Relaxed crystal structures

BaBeSiO4 (Cm), relaxed in r2SCAN:
{"group": "Cm", "cell": {"a": 8.804, "b": 5.241, "c": 5.024, "beta": 124.39}, "sites": [["Ba", "2a", 0, 0, 0], ["Be", "2a", 0.2711, 0, 0.7694], ["Si", "2a", 0.5198, 0, 0.5183], ["O", "2a", 0.3432, 0, 0.1457], ["O", "2a", 0.452, 0, 0.7595], ["O", "4b", 0.1458, 0.2491, 0.5878]]}

BaCa2MgSi2O8 (P-3), relaxed in r2SCAN:
{"group": "P-3", "cell": {"a": 5.425, "c": 6.8}, "sites": [["Ba", "1a", 0, 0, 0], ["Ca", "2d", "1/3", "2/3", 0.3407], ["Mg", "1b", 0, 0, 0.5], ["Si", "2d", "1/3", "2/3", 0.7727], ["O", "2d", "1/3", "2/3", 0.0085], ["O", "6g", 0.1163, 0.3544, 0.6752]]}

RaSr2MgSi2O8 (P-3m1), relaxed in r2SCAN:
{"group": "P-3m1", "cell": {"a": 5.525, "c": 7.075}, "sites": [["Ra", "1a", 0, 0, 0], ["Sr", "2d", "1/3", "2/3", 0.3364], ["Mg", "1b", 0, 0, 0.5], ["Si", "2d", "1/3", "2/3", 0.7667], ["O", "2d", "1/3", "2/3", 0.9936], ["O", "6i", 0.176, 0.824, 0.6735]]}

Ba2Sr3CaMg2Si4O16 (P3m1), relaxed in r2SCAN:
{"group": "P3m1", "cell": {"a": 5.48, "c": 13.924}, "sites": [["Ba", "1a", 0, 0, 0], ["Ba", "1a", 0, 0, 0.4973], ["Sr", "1b", "1/3", "2/3", 0.1703], ["Sr", "1b", "1/3", "2/3", 0.6682], ["Sr", "1c", "2/3", "1/3", 0.8289], ["Ca", "1c", "2/3", "1/3", 0.3314], ["Mg", "1a", 0, 0, 0.2506], ["Mg", "1a", 0, 0, 0.7471], ["Si", "1b", "1/3", "2/3", 0.3853], ["Si", "1b", "1/3", "2/3", 0.8843], ["Si", "1c", "2/3", "1/3", 0.1157], ["Si", "1c", "2/3", "1/3", 0.6093], ["O", "1b", "1/3", "2/3", 0.5], ["O", "1b", "1/3", "2/3", 0.9991], ["O", "1c", "2/3", "1/3", 0.0006], ["O", "1c", "2/3", "1/3", 0.4935], ["O", "3d", 0.175, 0.825, 0.3382], ["O", "3d", 0.1748, 0.8252, 0.8369], ["O", "3d", 0.8248, 0.1752, 0.163], ["O", "3d", 0.8248, 0.1752, 0.6573]]}
